Relaxed surfaces of Li2SnSi15Y14 (Pmm2)

Miller indices refer to the conventional cell with roughly a = 4.3 Å, b = 3.8 Å, c = 42.1 Å. A slab's termination, or an adsorbate's site, needn't be the most stable one. Unless it was free, the lattice is the bulk crystal's, which may come from another functional.

A (001) slab (2 Li, 15 Si, 1 Sn and 14 Y atoms), relaxed in r2SCAN with the first 24 atoms held:
32
Lattice="3.8448 0 0 0 4.2871 0 0 0 55.2901" pbc="T T F"
Y 1.922 0 12.719
Si 0 2.144 13.397
Si 1.922 2.144 14.992
Y 0 0 15.68
Y 1.922 2.144 17.998
Si 0 0 18.683
Si 1.922 0 20.279
Y 0 2.144 20.966
Y 1.922 0 23.279
Si 0 2.144 23.965
Si 1.922 2.144 25.562
Y 0 0 26.248
Y 1.922 2.144 28.561
Si 0 0 29.248
Si 1.922 0 30.845
Y 0 2.144 31.529
Y 1.922 0 33.845
Si 0 2.144 34.53
Si 1.922 2.144 36.127
Y 0 0 36.81
Y 1.922 2.144 39.133
Si 0 0 39.816
Si 1.922 0 41.41
Y 0 2.144 42.098
Li 1.922 2.144 7.686
Si 0 0 8.248
Si 1.922 0 9.731
Y 0 2.144 10.345
Y 1.922 0 44.432
Si 0 2.144 45.051
Sn 1.922 2.144 46.942
Li 0 0 47.206

A (113) slab (8 Li, 60 Si, 4 Sn and 56 Y atoms), relaxed in r2SCAN with the first 50 atoms held:
128
Lattice="5.7586 0 0 1.9425 42.9494 0 0 0 26.9091" pbc="T T F"
Y 0.971 4.63 11.275
Y 2.255 12.403 11.401
Si 5.134 13.074 11.538
Sn 7.389 41.839 11.565
Y 3.851 6.944 11.748
Li 4.51 42.591 11.718
Si 0.971 7.608 11.883
Si 3.226 36.2 11.875
Y 6.105 36.874 12.012
Li 5.446 1.691 12.136
Si 4.822 30.737 12.221
Si 2.567 2.286 12.258
Y 1.943 31.407 12.357
Y 3.226 39.181 12.483
Si 6.418 25.276 12.567
Si 6.105 39.734 12.596
Y 3.538 25.946 12.704
Y 4.822 33.683 12.822
Si 2.255 19.814 12.913
Si 1.943 34.352 12.958
Y 5.134 20.486 13.05
Y 6.418 28.216 13.167
Si 3.851 14.351 13.259
Si 3.538 28.887 13.304
Y 0.971 15.024 13.396
Y 2.255 22.752 13.513
Si 5.446 8.885 13.604
Y 2.567 9.559 13.742
Si 5.134 23.425 13.65
Y 3.851 17.291 13.859
Si 1.284 3.442 13.954
Si 0.971 17.963 13.996
Y 4.163 4.057 14.08
Y 5.446 11.831 14.205
Si 2.567 12.501 14.342
Sn 4.822 41.267 14.369
Li 1.943 42.018 14.523
Y 1.284 6.371 14.552
Si 4.163 7.036 14.688
Si 6.418 35.628 14.679
Y 3.538 36.302 14.817
Li 2.879 1.119 14.941
Si 2.255 30.165 15.025
Si 5.759 1.714 15.062
Y 5.134 30.835 15.162
Y 6.418 38.608 15.287
Si 3.851 24.704 15.372
Si 3.538 39.162 15.4
Y 6.73 25.374 15.508
Y 2.255 33.111 15.626
Si 3.364 15.451 7.695
Y 6.211 16.149 7.88
Si 4.92 9.985 8.004
Y 2.018 10.678 8.202
Y 3.325 18.372 8.333
Si 0.595 4.693 8.423
Si 6.237 19.094 8.44
Y 3.501 5.165 8.506
Y 4.829 12.934 8.637
Si 1.954 13.693 8.655
Sn 4.537 42.284 8.721
Li 5.423 0.154 8.91
Y 0.649 7.52 8.973
Si 3.525 8.247 8.993
Si 5.95 36.688 9.085
Y 3.056 37.4 9.252
Si 5.106 2.882 9.364
Si 1.755 31.237 9.422
Li 2.055 2.098 9.53
Y 4.606 31.934 9.598
Y 5.925 39.703 9.678
Si 3.036 40.371 9.74
Si 3.34 25.79 9.773
Y 6.188 26.489 9.946
Si 4.818 20.341 10.002
Y 1.644 34.202 10.058
Si 4.53 34.963 10.063
Y 1.927 21.036 10.276
Y 3.231 28.749 10.405
Si 6.109 29.499 10.408
Si 6.425 14.898 10.483
Y 3.53 15.602 10.619
Y 4.805 23.313 10.743
Si 2.258 9.444 10.819
Si 1.933 24.051 10.75
Y 5.127 10.15 10.944
Si 3.863 3.983 11.148
Y 6.408 17.833 11.077
Si 3.539 18.537 11.224
Si 5.445 19.241 15.685
Si 5.126 33.785 15.744
Y 2.576 19.945 15.833
Y 3.851 27.623 15.969
Si 6.725 28.328 16.087
Si 1.293 13.727 16.158
Y 4.179 14.466 16.164
Y 5.454 22.178 16.29
Si 2.559 22.883 16.427
Si 2.865 8.28 16.502
Y 5.751 9.038 16.5
Y 1.299 16.742 16.634
Si 4.395 2.848 16.734
Y 1.526 3.555 16.868
Si 4.166 17.439 16.907
Y 2.789 11.292 16.968
Si 5.639 11.993 17.138
Y 4.344 5.855 17.315
Li 5.243 41.53 17.289
Sn 2.278 40.586 17.396
Li 0.119 0.537 17.517
Si 1.446 6.563 17.483
Si 3.859 34.968 17.563
Y 6.731 35.69 17.607
Si 3.014 1.268 17.735
Si 5.442 29.546 17.915
Y 2.561 30.294 17.921
Y 3.892 38.013 18.078
Si 6.772 38.421 18.233
Si 1.269 24.089 18.256
Y 4.153 24.849 18.271
Y 5.368 32.546 18.366
Si 2.748 18.688 18.47
Y 5.659 19.407 18.577
Si 2.467 33.236 18.564
Y 6.948 27.113 18.712
Si 4.041 27.806 18.9
Y 2.773 21.633 19.03
Si 5.619 22.329 19.213

A (111) slab (8 Li, 60 Si, 4 Sn and 56 Y atoms), relaxed in r2SCAN with the first 48 atoms held:
128
Lattice="5.7586 0 0 2.567 42.1794 0 0 0 26.6179" pbc="T T F"
Si 7.042 34.918 11.223
Y 4.163 35.605 11.269
Y 7.042 37.953 11.429
Si 4.163 38.517 11.467
Si 2.879 19.01 11.575
Y 5.759 19.695 11.622
Y 2.879 22.002 11.779
Si 5.759 22.688 11.825
Si 4.475 3.117 11.929
Y 1.596 3.743 11.971
Y 4.475 6.099 12.131
Si 1.596 6.776 12.177
Si 2.879 29.55 12.292
Y 5.759 30.232 12.338
Y 2.879 32.55 12.496
Si 5.759 33.231 12.542
Si 4.475 13.642 12.644
Y 1.596 14.327 12.691
Y 4.475 16.635 12.848
Si 1.596 17.319 12.895
Sn 2.879 40.272 13.021
Li 5.759 41.037 13.073
Li 0.312 0.945 13.215
Si 3.192 1.551 13.257
Si 4.475 24.183 13.361
Y 1.596 24.866 13.408
Y 4.475 27.177 13.565
Si 7.354 27.86 13.612
Si 6.071 8.271 13.714
Y 3.192 8.956 13.76
Y 6.071 11.27 13.918
Si 3.192 11.953 13.964
Si 4.475 34.724 14.078
Y 7.354 35.41 14.125
Y 4.475 37.759 14.285
Si 7.354 38.322 14.323
Si 6.071 18.816 14.431
Y 3.192 19.5 14.477
Y 6.071 21.808 14.634
Si 3.192 22.493 14.681
Si 1.908 2.922 14.784
Y 4.787 3.549 14.827
Y 1.908 5.905 14.987
Si 4.787 6.581 15.033
Si 6.071 29.356 15.148
Y 3.192 30.038 15.194
Y 6.071 32.356 15.352
Si 3.192 33.036 15.398
Si 3.988 24.528 7.701
Y 6.833 25.245 7.792
Y 3.948 27.507 7.945
Si 5.558 8.646 8.045
Si 6.859 28.237 7.956
Y 2.651 9.363 8.147
Y 5.537 11.619 8.295
Si 2.691 12.343 8.307
Si 3.963 35.005 8.398
Y 6.801 35.697 8.418
Si 6.729 38.485 8.531
Y 3.838 38.03 8.574
Si 5.561 19.151 8.737
Y 2.652 19.866 8.819
Si 2.579 22.913 8.884
Y 5.455 22.163 8.972
Si 1.225 3.426 9.128
Y 4.127 3.927 9.147
Si 4.154 7.038 9.236
Y 1.274 6.305 9.306
Si 5.44 29.678 9.338
Y 2.548 30.404 9.523
Si 2.553 33.449 9.61
Si 1.276 13.784 9.694
Y 5.421 32.714 9.69
Y 4.143 14.51 9.872
Si 4.153 17.557 9.936
Sn 5.434 40.37 9.872
Y 1.266 16.825 10.03
Li 8.23 41.224 10.234
Si 5.714 1.779 10.308
Li 2.735 1.036 10.534
Si 7.05 24.351 10.537
Y 4.154 25.067 10.579
Y 7.031 27.339 10.738
Si 4.161 28.056 10.79
Si 2.882 8.447 10.888
Y 5.743 9.164 10.935
Y 2.866 11.441 11.091
Si 5.755 12.155 11.14
Si 1.906 13.445 15.468
Y 4.795 14.162 15.521
Y 1.915 16.434 15.677
Si 4.779 17.15 15.718
Li 3.399 40.844 15.854
Li 3.566 0.738 15.957
Sn 6.21 40.063 16.038
Si 0.671 1.363 16.13
Y 4.803 24.676 16.228
Si 1.916 23.943 16.32
Y 1.922 26.985 16.392
Y 0.639 8.779 16.577
Si 4.79 27.711 16.572
Si 3.505 8.039 16.675
Y 3.514 11.094 16.742
Si 6.383 11.819 16.921
Si 7.654 34.45 17.033
Y 4.759 35.202 16.954
Y 7.582 37.516 17.155
Y 6.373 19.337 17.284
Si 4.705 38.188 17.292
Si 3.489 18.588 17.372
Y 3.417 21.634 17.438
Si 6.267 22.349 17.519
Si 5.024 2.672 17.629
Y 2.16 3.418 17.65
Y 4.976 5.739 17.793
Si 2.077 6.465 17.866
Si 3.372 29.145 17.974
Y 6.282 29.874 17.985
Y 3.399 32.132 18.132
Si 6.246 32.863 18.233
Si 4.964 13.262 18.302
Y 2.116 13.993 18.313
Y 4.993 16.256 18.464
Si 2.08 16.973 18.555
Li 0.813 0.499 18.692
Sn 3.119 39.814 18.669
Si 3.61 1.222 18.772
Li 6.064 40.656 18.866

A (112) slab (8 Li, 60 Si, 4 Sn and 56 Y atoms), relaxed in r2SCAN with the first 48 atoms held:
128
Lattice="5.7586 0 0 -0.6245 42.4698 0 0 0 26.4459" pbc="T T F"
Si 2.255 19.651 11.202
Sn 4.822 41.154 11.239
Y 5.134 20.332 11.295
Li 1.943 41.914 11.342
Li 5.446 1.517 11.624
Y 2.255 22.623 11.607
Si 2.567 2.119 11.706
Si 5.134 23.304 11.699
Si 3.851 14.224 11.908
Si 0.659 35.548 11.92
Y 0.971 14.905 12.001
Y 3.538 36.229 12.013
Y 3.851 17.197 12.313
Y 0.659 38.562 12.33
Si 0.971 17.876 12.405
Si 3.538 39.121 12.406
Si 5.446 8.793 12.614
Si 2.255 30.12 12.626
Y 2.567 9.474 12.706
Y 5.134 30.797 12.718
Y 5.446 11.771 13.019
Y 2.255 33.099 13.032
Si 2.567 12.45 13.111
Si 5.134 33.775 13.124
Si 1.284 3.385 13.322
Si 3.851 24.693 13.332
Y 4.163 4.007 13.407
Y 0.971 25.371 13.425
Y 1.284 6.347 13.725
Y 3.851 27.667 13.737
Si 4.163 7.019 13.817
Si 0.971 28.345 13.829
Si 5.446 19.266 14.038
Y 2.567 19.946 14.131
Sn 2.255 40.768 14.075
Li 5.134 41.528 14.178
Y -0.312 22.238 14.443
Li 2.879 1.131 14.46
Si 0 1.733 14.542
Si 2.567 22.918 14.535
Si 1.284 13.838 14.744
Y 4.163 14.519 14.837
Si 3.851 35.162 14.757
Y 0.971 35.844 14.849
Y 1.284 16.811 15.149
Si 4.163 17.49 15.241
Y 3.851 38.176 15.167
Si 0.971 38.736 15.243
Si 0.647 4.316 7.748
Si 3.367 25.415 7.708
Y 3.533 4.801 7.799
Y 0.455 26.124 7.847
Y 0.724 7.144 8.112
Si 3.648 7.821 8.209
Y 3.332 28.373 8.15
Si 0.485 29.103 8.21
Si 4.943 19.968 8.378
Sn 1.961 41.427 8.374
Y 2.034 20.673 8.511
Li 4.791 42.271 8.512
Si 5.145 2.561 8.774
Y 4.833 22.963 8.817
Si 1.958 23.723 8.779
Li 2.066 1.779 8.997
Si 0.772 14.555 9.085
Si 3.374 35.873 9.106
Y 3.62 15.266 9.213
Y 0.482 36.592 9.222
Y 0.664 17.549 9.522
Si 3.542 18.295 9.473
Y 3.353 38.914 9.496
Si 0.466 39.577 9.513
Si 2.237 9.146 9.688
Si 4.824 30.453 9.683
Y 5.102 9.852 9.912
Y 1.935 31.165 9.913
Y 2.232 12.152 10.222
Si 5.12 12.887 10.174
Y 4.812 33.469 10.228
Si 1.947 34.215 10.186
Si 3.858 3.73 10.491
Si 0.669 25.048 10.525
Y 0.965 4.411 10.609
Y 3.532 25.762 10.615
Y 3.836 6.719 10.921
Y 0.652 28.019 10.924
Si 0.973 7.426 11.016
Si 3.54 28.733 11.025
Si 2.868 8.411 15.42
Si -0.311 29.72 15.429
Y 0.005 9.125 15.517
Y 2.58 30.428 15.524
Y 2.882 11.381 15.827
Y -0.298 32.687 15.829
Si -0.011 12.097 15.92
Si 2.561 33.396 15.926
Si 4.406 2.951 16.144
Y 1.539 3.641 16.232
Y 4.182 24.99 16.224
Si 1.294 24.253 16.267
Y 4.442 6.001 16.537
Y 1.303 27.284 16.533
Si 1.577 6.708 16.762
Si 4.17 27.995 16.758
Y -0.006 19.593 16.922
Si 2.875 18.847 16.97
Li 2.68 41.188 16.974
Li 0.113 0.694 17.064
Si 3.027 1.416 17.222
Y 2.797 21.877 17.23
Sn -0.286 40.273 17.153
Si -0.113 22.585 17.358
Y 1.583 14.183 17.626
Si 4.458 13.421 17.661
Si 1.285 34.669 17.666
Y 4.162 35.399 17.672
Y 4.383 16.468 17.932
Y 1.323 37.747 17.988
Si 1.474 17.175 18.066
Si 4.205 38.163 18.119
Si 0.167 8.034 18.239
Si 2.753 29.331 18.241
Y 3.077 8.773 18.29
Y -0.093 30.047 18.307
Y 0.2 11.019 18.6
Y 2.79 32.284 18.602
Si 3.047 11.726 18.735
Si -0.115 32.985 18.749

A (112) slab (8 Li, 60 Si, 4 Sn and 56 Y atoms), relaxed in r2SCAN with the first 48 atoms held:
128
Lattice="5.7586 0 0 -0.6245 42.4698 0 0 0 26.4355" pbc="T T F"
Si 3.851 14.224 11.192
Si 0.659 35.548 11.204
Y 0.971 14.905 11.285
Y 3.538 36.229 11.297
Y 3.851 17.197 11.597
Y 0.659 38.562 11.614
Si 0.971 17.876 11.689
Si 3.538 39.121 11.69
Si 5.446 8.793 11.898
Si 2.255 30.12 11.91
Y 2.567 9.474 11.99
Y 5.134 30.797 12.002
Y 5.446 11.771 12.303
Y 2.255 33.099 12.316
Si 2.567 12.45 12.395
Si 5.134 33.775 12.407
Si 1.284 3.385 12.606
Si 3.851 24.693 12.616
Y 4.163 4.007 12.691
Y 0.971 25.371 12.709
Y 1.284 6.347 13.009
Y 3.851 27.667 13.021
Si 4.163 7.019 13.101
Si 0.971 28.345 13.113
Si 5.446 19.266 13.322
Y 2.567 19.946 13.415
Sn 2.255 40.768 13.359
Li 5.134 41.528 13.462
Li 2.879 1.131 13.744
Y -0.312 22.238 13.727
Si 0 1.733 13.826
Si 2.567 22.918 13.819
Si 1.284 13.838 14.028
Si 3.851 35.162 14.04
Y 4.163 14.519 14.121
Y 0.971 35.844 14.133
Y 1.284 16.811 14.433
Si 4.163 17.49 14.525
Y 3.851 38.176 14.451
Si 0.971 38.736 14.527
Si 2.879 8.407 14.734
Si -0.312 29.734 14.746
Y 0 9.088 14.827
Y 2.567 30.411 14.839
Y 2.879 11.385 15.139
Si 0 12.064 15.231
Y -0.312 32.713 15.152
Si 2.567 33.389 15.244
Si 4.963 19.986 7.698
Li 4.888 42.243 7.666
Y 2.049 20.694 7.836
Sn 2.078 41.386 7.752
Y 4.923 22.945 8.141
Si 2.075 23.67 8.2
Li 2.393 1.721 8.308
Si 5.341 2.418 8.392
Si 0.784 14.536 8.369
Si 3.379 35.799 8.377
Y 3.633 15.244 8.5
Y 0.48 36.532 8.496
Si 0.457 39.506 8.736
Y 0.669 17.533 8.808
Si 3.553 18.293 8.769
Y 3.336 38.803 8.754
Si 2.374 9.113 9.068
Si 4.943 30.435 9.086
Y 5.221 9.832 9.205
Y 2.034 31.145 9.209
Y 2.264 12.12 9.511
Si 5.141 12.864 9.464
Y 4.834 33.426 9.533
Si 1.961 34.173 9.487
Si 0.656 25.02 9.676
Si 3.909 3.65 9.759
Y 1.012 4.385 9.88
Y 3.522 25.733 9.903
Y 3.866 6.73 10.214
Si 0.97 7.467 10.168
Y 0.644 28.036 10.223
Si 3.529 28.774 10.181
Sn 4.685 41.134 10.312
Si 2.263 19.62 10.515
Y 5.127 20.333 10.605
Li 1.726 41.877 10.705
Y 2.246 22.591 10.915
Li 5.367 1.443 11.048
Si 2.496 2.093 10.988
Si 5.135 23.305 11.015
Si 4.468 2.981 15.426
Si 1.283 24.302 15.42
Y 1.598 3.662 15.495
Y 4.172 25.014 15.52
Y 4.487 5.975 15.816
Y 1.292 27.27 15.829
Si 1.586 6.683 15.912
Si 4.156 27.982 15.919
Y 0.017 19.569 16.215
Si 2.89 18.832 16.257
Li 2.681 41.18 16.283
Li 0.464 0.724 16.392
Sn -0.262 40.283 16.429
Y 2.896 21.871 16.531
Si 3.195 1.408 16.784
Si 0.004 22.582 16.758
Y 1.594 14.171 16.909
Si 4.474 13.423 16.956
Si 1.294 34.693 16.966
Y 4.168 35.419 16.958
Y 4.394 16.455 17.22
Si 1.483 17.164 17.347
Y 1.332 37.753 17.28
Si 4.209 38.191 17.404
Si 0.313 8.008 17.647
Y 3.197 8.762 17.609
Y -0.007 30.055 17.63
Si 2.868 29.3 17.664
Y 0.227 11.052 17.925
Y 2.802 32.327 17.931
Si 3.075 11.757 18.058
Si -0.098 33.03 18.078
Si 1.917 2.82 18.232
Si 4.344 23.928 18.235
Y 4.792 3.322 18.312
Y 1.497 24.655 18.294
Y 1.839 5.657 18.629
Y 4.37 26.902 18.599
Si 4.67 6.335 18.724
Si 1.459 27.61 18.737

A (113) slab (8 Li, 60 Si, 4 Sn and 56 Y atoms), relaxed in r2SCAN with the first 48 atoms held:
128
Lattice="5.7586 0 0 1.9425 42.9494 0 0 0 26.5264" pbc="T T F"
Si 3.538 39.162 11.176
Y 6.73 25.374 11.284
Y 2.255 33.111 11.402
Si 5.446 19.241 11.493
Si 5.134 33.779 11.538
Y 2.567 19.914 11.63
Y 3.851 27.644 11.747
Si 1.284 13.779 11.839
Si 6.73 28.315 11.884
Y 4.163 14.452 11.976
Y 5.446 22.18 12.092
Si 2.879 8.313 12.184
Si 2.567 22.853 12.23
Y 5.759 8.987 12.322
Y 1.284 16.718 12.439
Si 4.475 2.87 12.534
Si 4.163 17.39 12.576
Y 1.596 3.485 12.66
Y 2.879 11.258 12.785
Si 5.759 11.929 12.922
Sn 2.255 40.694 12.949
Y 4.475 5.799 13.132
Li 5.134 41.446 13.102
Si 1.596 6.463 13.267
Si 3.851 35.055 13.259
Y 6.73 35.729 13.397
Li 0.312 0.547 13.521
Si 3.192 1.142 13.642
Si 5.446 29.593 13.605
Y 2.567 30.263 13.742
Y 3.851 38.036 13.867
Si 1.284 24.131 13.951
Si 6.73 38.589 13.98
Y 4.163 24.802 14.088
Y 5.446 32.539 14.206
Si 2.879 18.669 14.297
Si 2.567 33.207 14.343
Y 5.759 19.341 14.435
Si 4.475 13.206 14.643
Y 1.284 27.072 14.551
Si 4.163 27.742 14.688
Y 1.596 13.88 14.781
Y 2.879 21.608 14.897
Si 6.071 7.741 14.989
Si 5.759 22.281 15.034
Y 3.192 8.414 15.126
Y 4.475 16.146 15.243
Si 1.908 2.298 15.339
Si 3.351 36.057 7.678
Y 6.188 36.745 7.799
Si 4.941 30.64 8.007
Li 5.698 1.668 8.12
Si 2.64 2.386 8.147
Y 2.031 31.335 8.193
Y 3.234 39.031 8.241
Si 6.13 39.518 8.244
Si 6.539 25.191 8.354
Y 3.628 25.886 8.539
Y 4.821 33.596 8.647
Si 2.376 19.734 8.696
Si 1.945 34.347 8.664
Y 5.224 20.43 8.871
Si 3.972 14.278 9.041
Y 6.422 28.154 8.991
Si 3.542 28.909 8.998
Y 1.062 14.975 9.218
Y 2.261 22.698 9.333
Si 5.139 23.45 9.337
Si 5.563 8.83 9.381
Y 2.653 9.536 9.565
Y 3.856 17.241 9.678
Si 0.976 17.995 9.68
Si 1.33 3.395 9.753
Sn 4.818 41.216 9.806
Y 4.189 4.068 9.888
Y 5.453 11.794 10.022
Si 2.573 12.54 10.027
Y 1.301 6.385 10.365
Si 4.162 7.116 10.373
Li 7.634 41.909 10.355
Si 6.426 35.582 10.469
Y 3.525 36.273 10.611
Li 2.777 1.022 10.765
Si 5.695 1.698 10.81
Si 2.261 30.143 10.822
Y 5.133 30.848 10.94
Y 6.416 38.616 11.048
Si 3.856 24.681 11.165
Y 4.794 2.963 15.436
Si 1.59 16.841 15.362
Y 6.073 10.671 15.587
Si 3.186 11.378 15.705
Y 1.919 5.246 15.912
Sn 5.577 40.089 15.938
Li 2.763 40.93 15.936
Si 4.776 5.944 16.051
Si 7.045 34.392 16.148
Li 3.638 0.022 16.159
Y 4.15 35.127 16.167
Si 2.874 28.978 16.499
Y 5.751 29.723 16.504
Si 0.629 0.631 16.572
Y 6.989 37.396 16.631
Si 4.471 23.525 16.848
Y 1.591 24.28 16.849
Si 4.112 38.017 16.905
Y 2.795 31.977 16.96
Si 5.645 32.677 17.146
Si 6.066 18.07 17.191
Y 3.185 18.823 17.195
Y 4.386 26.543 17.309
Si 1.905 12.607 17.531
Y 4.783 13.363 17.537
Si 1.475 27.24 17.486
Y 5.982 21.09 17.655
Si 3.071 21.786 17.831
Si 3.502 7.155 17.871
Y 0.628 7.91 17.885
Y 1.819 15.634 17.987
Si 5.098 1.924 18.113
Y 2.219 2.431 18.237
Si 4.666 16.327 18.172
Y 3.416 10.177 18.332
Si 0.505 10.871 18.52
Y 5.026 4.74 18.693
Sn 2.617 39.298 18.651
Si 2.099 5.413 18.836
Li 5.495 39.475 18.819

A (111) slab (8 Li, 60 Si, 4 Sn and 56 Y atoms), relaxed in r2SCAN with the first 48 atoms held:
128
Lattice="5.7586 0 0 2.567 42.1794 0 0 0 26.6083" pbc="T T F"
Sn 5.446 40.466 11.235
Li 2.567 41.231 11.287
Li 2.879 1.139 11.429
Si 5.759 1.745 11.47
Si 7.042 24.378 11.575
Y 4.163 25.06 11.622
Y 7.042 27.372 11.779
Si 4.163 28.054 11.825
Si 2.879 8.465 11.927
Y 5.759 9.151 11.974
Y 2.879 11.464 12.131
Si 5.759 12.147 12.178
Si 7.042 34.918 12.292
Y 4.163 35.605 12.339
Y 7.042 37.953 12.499
Si 4.163 38.517 12.537
Si 2.879 19.01 12.644
Y 5.759 19.695 12.691
Y 2.879 22.002 12.848
Si 5.759 22.688 12.895
Si 4.475 3.117 12.998
Y 1.596 3.743 13.041
Y 4.475 6.099 13.201
Si 1.596 6.776 13.247
Si 2.879 29.55 13.361
Y 5.759 30.232 13.408
Y 2.879 32.55 13.565
Si 5.759 33.231 13.612
Si 4.475 13.642 13.714
Y 1.596 14.327 13.76
Y 4.475 16.635 13.917
Si 1.596 17.319 13.964
Sn 2.879 40.272 14.091
Li 5.759 41.037 14.143
Li 0.312 0.945 14.285
Si 3.192 1.551 14.326
Si 4.475 24.183 14.431
Y 1.596 24.866 14.477
Y 4.475 27.177 14.634
Si 7.354 27.86 14.681
Si 6.071 8.271 14.783
Y 3.192 8.956 14.83
Y 6.071 11.27 14.987
Si 3.192 11.953 15.033
Si 4.475 34.724 15.148
Y 7.354 35.41 15.194
Y 4.475 37.759 15.354
Si 7.354 38.322 15.393
Si 2.401 29.905 7.702
Y 5.25 30.622 7.791
Y 2.373 32.884 7.95
Si 5.285 33.622 7.951
Si 3.994 13.991 8.054
Y 1.081 14.708 8.143
Y 3.952 16.972 8.297
Si 1.105 17.701 8.307
Sn 2.592 40.554 8.353
Li 5.411 41.404 8.46
Si 3.968 24.519 8.737
Li 5.568 1.221 8.79
Si 2.745 1.965 8.779
Y 6.817 25.236 8.821
Si 6.747 28.286 8.887
Y 3.864 27.532 8.971
Si 5.569 8.606 9.081
Y 2.66 9.331 9.172
Si 2.584 12.376 9.238
Y 5.46 11.627 9.323
Si 3.875 35.047 9.338
Y 6.771 35.776 9.516
Y 3.968 38.141 9.64
Si 6.838 38.802 9.608
Si 5.445 19.146 9.688
Y 2.553 19.871 9.868
Si 2.559 22.924 9.935
Y 5.432 22.191 10.028
Si 1.353 3.241 10.135
Y 4.216 3.952 10.202
Si 4.168 7.035 10.289
Y 1.308 6.308 10.379
Si 5.459 29.719 10.537
Y 2.566 30.439 10.581
Y 5.443 32.714 10.738
Si 2.581 33.429 10.788
Si 1.293 13.814 10.89
Y 4.156 14.53 10.932
Y 1.275 16.802 11.087
Si 4.164 17.521 11.14
Si 6.07 18.809 15.468
Y 3.201 19.527 15.521
Y 6.08 21.8 15.676
Si 3.184 22.515 15.718
Si 1.902 2.9 15.84
Y 4.792 3.585 15.864
Y 1.919 5.912 16.025
Si 4.777 6.624 16.073
Y 3.212 30.034 16.223
Si 6.083 29.305 16.321
Y 6.097 32.343 16.373
Si 3.205 33.06 16.55
Y 4.806 14.142 16.578
Si 1.919 13.408 16.669
Y 1.926 16.459 16.74
Si 4.792 17.186 16.918
Li 3.64 0.708 16.962
Li 3.26 40.863 17.001
Sn 6.064 39.958 17.208
Si 0.624 1.416 17.296
Y 4.78 24.702 17.283
Si 1.896 23.952 17.372
Y 1.823 26.996 17.439
Si 4.674 27.713 17.52
Y 0.631 8.806 17.63
Si 3.505 8.06 17.716
Y 3.423 11.104 17.79
Si 6.27 11.82 17.874
Si 7.553 34.44 17.962
Y 4.712 35.13 18.032
Y 7.668 37.463 18.188
Si 3.374 18.63 18.302
Y 6.285 19.357 18.312
Si 4.776 37.911 18.299
Y 3.399 21.622 18.465
Si 5.109 2.922 18.65
Si 6.245 22.337 18.555
Y 2.225 3.429 18.695
Y 5.03 5.779 18.853
Si 2.102 6.463 18.903

A (110) slab (8 Li, 60 Si, 4 Sn and 56 Y atoms), relaxed in r2SCAN with the first 64 atoms held:
128
Lattice="5.7586 0 0 0 42.0822 0 0 0 25.3181" pbc="T T F"
Si 4.475 3.221 10.512
Y 1.596 3.849 10.512
Y 4.475 6.211 10.512
Si 1.596 6.889 10.512
Si 4.475 13.771 10.512
Y 1.596 14.458 10.512
Y 4.475 16.771 10.512
Si 1.596 17.457 10.512
Si 4.475 24.337 10.512
Y 1.596 25.021 10.512
Y 4.475 27.337 10.512
Si 1.596 28.022 10.512
Si 4.475 34.902 10.512
Y 1.596 35.59 10.512
Y 4.475 37.944 10.512
Si 1.596 38.508 10.512
Li 0.312 1.142 11.943
Si 3.192 1.749 11.943
Si 0.312 8.484 11.943
Y 3.192 9.172 11.943
Y 0.312 11.49 11.943
Si 3.192 12.175 11.943
Si 0.312 19.054 11.943
Y 3.192 19.74 11.943
Y 0.312 22.053 11.943
Si 3.192 22.74 11.943
Si 0.312 29.619 11.943
Y 3.192 30.302 11.943
Y 0.312 32.625 11.943
Si 3.192 33.307 11.943
Sn 0.312 40.365 11.943
Li 3.192 41.132 11.943
Si 1.908 3.221 13.375
Y 4.787 3.849 13.375
Y 1.908 6.211 13.375
Si 4.787 6.889 13.375
Si 1.908 13.771 13.375
Y 4.787 14.458 13.375
Y 1.908 16.771 13.375
Si 4.787 17.457 13.375
Si 1.908 24.337 13.375
Y 4.787 25.021 13.375
Y 1.908 27.337 13.375
Si 4.787 28.022 13.375
Si 1.908 34.902 13.375
Y 4.787 35.59 13.375
Y 1.908 37.944 13.375
Si 4.787 38.508 13.375
Li 3.504 1.142 14.806
Si 0.625 1.749 14.806
Si 3.504 8.484 14.806
Y 0.625 9.172 14.806
Y 3.504 11.49 14.806
Si 0.625 12.175 14.806
Si 3.504 19.054 14.806
Y 0.625 19.74 14.806
Y 3.504 22.053 14.806
Si 0.625 22.74 14.806
Si 3.504 29.619 14.806
Y 0.625 30.302 14.806
Y 3.504 32.625 14.806
Si 0.625 33.307 14.806
Sn 3.504 40.365 14.806
Li 0.625 41.132 14.806
Si 4.173 38.291 7.584
Si 1.266 3.378 7.693
Y 4.151 3.891 7.69
Y 1.346 6.243 7.686
Si 4.272 6.94 7.683
Si 1.414 13.75 7.68
Y 4.261 14.481 7.719
Y 1.381 16.748 7.721
Si 4.294 17.477 7.68
Si 1.414 24.314 7.68
Y 4.26 25.043 7.72
Y 1.38 27.308 7.718
Si 4.291 28.039 7.679
Si 1.398 34.807 7.687
Y 4.237 35.5 7.663
Y 1.281 37.836 7.664
Sn 2.885 40.259 8.809
Si 5.743 1.804 8.968
Si 2.863 8.441 8.988
Si 5.754 12.225 8.974
Si 2.878 19.003 8.976
Si 5.757 22.789 8.976
Si 2.874 29.562 8.975
Si 5.746 33.335 9.002
Y 5.731 9.175 9.116
Y 2.862 11.49 9.115
Y 5.746 19.74 9.111
Y 2.867 22.052 9.111
Y 5.742 30.296 9.116
Y 2.854 32.604 9.13
Li 5.687 41.141 9.077
Li 2.749 1.071 9.246
Si 5.03 3.155 16.238
Y 2.165 3.87 16.217
Y 5.069 6.228 16.212
Y 2.232 14.46 16.207
Y 5.112 16.771 16.207
Y 2.232 25.023 16.207
Y 5.111 27.335 16.209
Y 2.184 35.582 16.208
Y 4.986 37.943 16.242
Si 2.207 6.96 16.341
Si 5.1 13.721 16.339
Si 2.221 17.508 16.343
Si 5.1 24.286 16.343
Si 2.221 28.074 16.34
Si 5.082 34.844 16.341
Si 2.116 38.598 16.317
Li 0.819 1.051 17.446
Si 3.638 1.794 17.507
Si 0.799 8.461 17.646
Y 3.71 9.202 17.596
Y 0.836 11.467 17.6
Si 3.684 12.194 17.639
Si 0.805 19.034 17.638
Y 3.717 19.763 17.599
Y 0.838 22.031 17.599
Si 3.684 22.76 17.638
Si 0.803 29.603 17.639
Y 3.713 30.333 17.599
Y 0.828 32.599 17.595
Si 3.674 33.337 17.645
Li 3.544 41.121 17.639
Sn 0.606 40.265 17.687
